Relaxed structures from a DFT study of the etch step (*CH2)2(*O)SiF + HCl(g) → (*CH2)2SiClF + *OH (HCl breaking the Si-O back bond; CH2 in place of two of the site's O neighbours) on α-cristobalite SiO2(101) with 4.9 single silanols per nm²

They can include metastable forms, forms that only their symmetry keeps from distorting, and reference structures, such as a clean host or a free molecule. Many lattices were held, and may come from another functional. Learned potentials proposed many of the starting structures, and made any amorphous part.

A slab (2 C, 1 Cl, 1 F, 20 H, 61 O and 32 Si atoms), relaxed in r2SCAN+rVV10 with the first 40 atoms held:
117
Lattice="12.8567 0 0 -2.0524 12.6918 0 0 0 25" pbc="T T F"
H 7.08 2.814 6
H 3.353 5.987 6
H -0.375 9.16 6
H 8.755 12.333 6
H 1.73 0.184 6.474
H 10.859 3.357 6.474
H 7.132 6.53 6.474
H 3.405 9.703 6.474
O 5.86 1.102 7.332
O 2.133 4.275 7.332
O 11.262 7.448 7.332
O 7.535 10.621 7.332
Si 6.589 2.542 7.355
Si 2.862 5.715 7.355
Si -0.866 8.888 7.355
Si 8.264 12.061 7.355
Si 2.254 0.295 7.843
O 9.267 0.518 7.774
Si 11.383 3.467 7.843
O 5.539 3.691 7.774
Si 7.656 6.64 7.843
O 1.812 6.864 7.774
Si 3.929 9.813 7.843
O 10.941 10.037 7.774
O 0 2.816 7.898
O 9.129 5.989 7.898
O 5.402 9.162 7.898
O 1.675 12.335 7.898
Si 5.232 0.017 8.345
O 2.383 1.84 8.29
Si 1.505 3.19 8.345
O 11.512 5.013 8.29
Si 10.634 6.363 8.345
O 7.785 8.186 8.29
Si 6.907 9.536 8.345
O 4.058 11.358 8.29
O 7.806 2.577 8.414
O 4.078 5.75 8.414
O 0.351 8.923 8.414
O 9.481 12.096 8.414
Si 10.782 11.24 8.847
Si 9.105 1.71 8.875
O 10.407 2.67 8.867
Si 5.379 4.893 8.855
O 6.684 5.845 8.864
Si 1.647 8.063 8.852
O 2.955 9.025 8.877
O -0.771 12.193 8.867
O 5.106 0.669 9.806
O 1.611 3.909 9.785
O 10.685 7.028 9.814
O 6.923 10.159 9.834
O 1.437 7.484 10.344
O 10.596 10.658 10.339
O 8.932 1.135 10.392
O 5.21 4.329 10.365
O 0.443 2.086 11.161
Si 1.041 3.581 11.248
O 5.772 8.202 11.172
O 9.341 5.335 11.257
Si 10.107 6.758 11.293
Si 6.363 9.71 11.279
Si 4.682 0.403 11.351
H 4.273 10.516 11.43
H 6.942 0.185 11.477
O 2.091 11.563 11.465
O -0.081 4.668 11.641
O 9.091 7.939 11.696
O 11.152 0.772 11.771
O 3.522 1.442 11.811
Si 2.033 7.585 11.846
O 5.155 10.673 11.791
Si -1.65 10.821 11.829
Si 9.636 1.329 11.865
H 6.484 1.777 11.932
Si 5.785 4.424 11.879
O 3.522 6.965 11.884
O -0.176 10.158 11.904
O 7.287 3.839 11.971
C 6.274 0.724 12.159
Si 12.656 1.071 12.241
O 9.707 2.915 12.205
O -1.445 12.37 12.241
O 2.223 3.666 12.348
Si 8.81 4.25 12.337
Si 5.04 7.312 12.324
O 2.185 9.129 12.32
O 5.84 5.926 12.447
O 11.324 6.756 12.356
O 7.54 9.894 12.367
Si 1.315 10.497 12.424
Si 3.435 2.713 12.82
O 4.833 3.518 12.82
Si -0.273 5.83 12.76
O 1.053 6.76 12.831
Si 8.895 9.102 12.811
O 10.171 10.095 12.832
H 7.107 12.023 13.127
C 8.924 0.388 13.306
Si 7.141 0.489 13.728
O -0.142 1.768 13.719
O 8.863 4.855 13.837
O 5.163 8.044 13.767
H 4.849 8.951 13.86
O 1.219 11.048 13.941
H 9.552 0.695 14.154
H 0.677 1.631 14.213
H 9.731 5.039 14.219
O -0.645 5.146 14.185
O 3.043 2.233 14.324
H -0.365 4.231 14.308
O 8.749 8.527 14.311
H 2.046 11.217 14.408
H 7.967 8.003 14.514
F 6.843 1.711 14.714
Cl 4.452 11.541 14.849
H 3.751 2.02 14.939

A slab (2 C, 1 Cl, 1 F, 20 H, 61 O and 32 Si atoms), relaxed in r2SCAN+rVV10 with the first 40 atoms held:
117
Lattice="12.8567 0 0 -2.0524 12.6918 0 0 0 25" pbc="T T F"
H 7.08 2.814 6
H 3.353 5.987 6
H -0.375 9.16 6
H 8.755 12.333 6
H 1.73 0.184 6.474
H 10.859 3.357 6.474
H 7.132 6.53 6.474
H 3.405 9.703 6.474
O 5.86 1.102 7.332
O 2.133 4.275 7.332
O 11.262 7.448 7.332
O 7.535 10.621 7.332
Si 6.589 2.542 7.355
Si 2.862 5.715 7.355
Si -0.866 8.888 7.355
Si 8.264 12.061 7.355
Si 2.254 0.295 7.843
O 9.267 0.518 7.774
Si 11.383 3.467 7.843
O 5.539 3.691 7.774
Si 7.656 6.64 7.843
O 1.812 6.864 7.774
Si 3.929 9.813 7.843
O 10.941 10.037 7.774
O 0 2.816 7.898
O 9.129 5.989 7.898
O 5.402 9.162 7.898
O 1.675 12.335 7.898
Si 5.232 0.017 8.345
O 2.383 1.84 8.29
Si 1.505 3.19 8.345
O 11.512 5.013 8.29
Si 10.634 6.363 8.345
O 7.785 8.186 8.29
Si 6.907 9.536 8.345
O 4.058 11.358 8.29
O 7.806 2.577 8.414
O 4.078 5.75 8.414
O 0.351 8.923 8.414
O 9.481 12.096 8.414
Si 5.376 4.892 8.849
Si 10.779 11.24 8.844
Si 9.097 1.711 8.863
O 10.406 2.663 8.872
O 6.678 5.849 8.866
Si 1.65 8.066 8.858
O 2.954 9.023 8.864
O -0.77 12.19 8.865
O 1.573 3.951 9.763
O 10.633 7.012 9.823
O 6.962 10.139 9.832
O 5.301 0.592 9.863
O 5.184 4.281 10.331
O 10.555 10.676 10.335
O 8.842 1.103 10.359
O 1.455 7.534 10.372
H 5.412 11.94 10.785
O 0.332 2.174 11.113
Si 0.921 3.675 11.201
Si 4.614 0.472 11.333
O 9.154 5.4 11.263
Si 9.967 6.802 11.278
Si 6.253 9.961 11.269
O 5.388 8.601 11.354
O 5.264 11.248 11.445
O 1.804 11.726 11.394
O 3.506 1.68 11.484
O -0.196 4.784 11.547
O 8.984 8.036 11.622
O 11.061 0.854 11.742
Si 9.526 1.354 11.834
Si 11.088 10.887 11.846
Si 5.663 4.522 11.86
Si 1.919 7.694 11.919
O -0.315 10.205 12.004
O 9.542 2.944 12.141
O 7.131 3.893 12.102
O 3.389 7.072 12.136
Si 12.56 1.162 12.205
O 5.78 6.094 12.178
O -1.552 12.45 12.214
H 6.295 1.788 12.312
O 2.065 3.772 12.336
Si 8.679 4.295 12.356
O 11.145 6.784 12.384
Si 4.937 7.447 12.408
O 2.023 9.247 12.387
O 7.402 9.961 12.405
Si 1.191 10.633 12.413
C 5.795 0.881 12.69
Si 3.308 2.791 12.659
Si -0.413 5.888 12.726
O 4.615 3.739 12.816
O 0.867 6.874 12.834
Si 8.766 9.155 12.783
O 10.014 10.188 12.828
H 7.236 12.038 13.071
C 8.86 0.341 13.222
H 5.163 1.277 13.497
Si 7.111 0.167 13.743
O -0.229 1.878 13.673
O 8.839 4.867 13.859
O 5.287 7.897 13.925
O 1.25 11.378 13.867
O 2.881 2.036 14.048
H 9.384 0.757 14.096
H 0.649 1.868 14.085
O -0.748 5.124 14.121
H 3.114 1.105 14.154
H -0.497 4.194 14.182
H 9.731 5.059 14.18
H 5.102 8.81 14.177
O 8.644 8.514 14.258
H 7.863 7.98 14.442
Cl 4.594 10.988 14.518
H 1.264 10.837 14.661
F 6.998 1.063 15.071

A slab (2 C, 1 Cl, 1 F, 20 H, 61 O and 32 Si atoms), relaxed in r2SCAN+rVV10 with the first 40 atoms held:
117
Lattice="12.8567 0 0 -2.0524 12.6918 0 0 0 25" pbc="T T F"
H 7.08 2.814 6
H 3.353 5.987 6
H -0.375 9.16 6
H 8.755 12.333 6
H 1.73 0.184 6.474
H 10.859 3.357 6.474
H 7.132 6.53 6.474
H 3.405 9.703 6.474
O 5.86 1.102 7.332
O 2.133 4.275 7.332
O 11.262 7.448 7.332
O 7.535 10.621 7.332
Si 6.589 2.542 7.355
Si 2.862 5.715 7.355
Si -0.866 8.888 7.355
Si 8.264 12.061 7.355
Si 2.254 0.294 7.843
O 9.266 0.518 7.774
Si 11.383 3.467 7.843
O 5.539 3.691 7.774
Si 7.656 6.64 7.843
O 1.812 6.864 7.774
Si 3.929 9.813 7.843
O 10.942 10.037 7.774
O 0 2.816 7.898
O 9.129 5.989 7.898
O 5.402 9.162 7.898
O 1.675 12.335 7.898
Si 5.232 0.017 8.345
O 2.383 1.84 8.29
Si 1.505 3.19 8.345
O 11.512 5.013 8.29
Si 10.634 6.363 8.345
O 7.785 8.186 8.29
Si 6.907 9.536 8.345
O 4.058 11.358 8.29
O 7.806 2.577 8.414
O 4.078 5.75 8.414
O 0.351 8.923 8.414
O 9.48 12.096 8.414
Si 10.78 11.239 8.848
Si 9.103 1.711 8.873
O 10.408 2.669 8.868
Si 5.381 4.894 8.853
O 6.683 5.848 8.865
Si 1.65 8.064 8.851
O 2.955 9.023 8.873
O -0.772 12.194 8.87
O 5.089 0.674 9.801
O 1.595 3.899 9.794
O 10.7 7.044 9.805
O 6.936 10.162 9.83
O 1.463 7.48 10.347
O 10.581 10.657 10.34
O 8.916 1.15 10.394
O 5.229 4.324 10.364
O 0.398 2.131 11.224
O 9.299 5.365 11.202
O 5.72 8.268 11.217
Si 4.641 0.463 11.346
Si 1.017 3.618 11.265
Si 10.075 6.782 11.261
Si 6.308 9.776 11.264
H 6.886 0.221 11.499
O 1.985 11.656 11.516
O -0.087 4.738 11.633
O 9.056 7.97 11.637
O 5.103 10.793 11.632
O 11.119 0.774 11.784
O 3.5 1.547 11.758
H 4.232 10.406 11.783
Si -1.693 10.824 11.84
Si 9.613 1.36 11.866
H 6.453 1.839 11.889
Si 5.79 4.459 11.88
Si 2.024 7.64 11.858
O -0.226 10.154 11.947
O 7.289 3.872 12.028
O 3.501 7.002 11.991
C 6.228 0.799 12.157
O 9.719 2.953 12.178
O -1.483 12.376 12.244
Si 12.617 1.078 12.271
Si 8.825 4.287 12.317
O 2.178 9.201 12.267
O 2.188 3.726 12.377
O 5.865 5.974 12.399
O 11.258 6.782 12.366
Si 5.032 7.349 12.37
O 7.493 9.96 12.355
Si 1.265 10.535 12.444
Si -0.302 5.895 12.749
Si 3.421 2.777 12.815
O 4.81 3.598 12.834
O 0.999 6.855 12.835
Si 8.819 9.116 12.757
O 10.108 10.097 12.833
H 7.036 12.093 13.158
C 8.874 0.466 13.319
Si 7.087 0.587 13.732
O -0.199 1.727 13.769
O 8.998 4.94 13.798
O 5.068 8.102 13.802
O 1.174 11.013 13.986
H 9.506 0.773 14.165
H 9.897 4.912 14.157
O -0.687 5.215 14.18
H 5.931 8.288 14.192
O 8.461 8.451 14.196
H 0.601 1.55 14.279
O 3.064 2.25 14.312
H -0.251 4.384 14.4
H 8.849 7.596 14.407
H 2.007 11.179 14.443
F 6.799 1.818 14.711
Cl 4.403 11.632 14.822
H 3.794 2.059 14.907
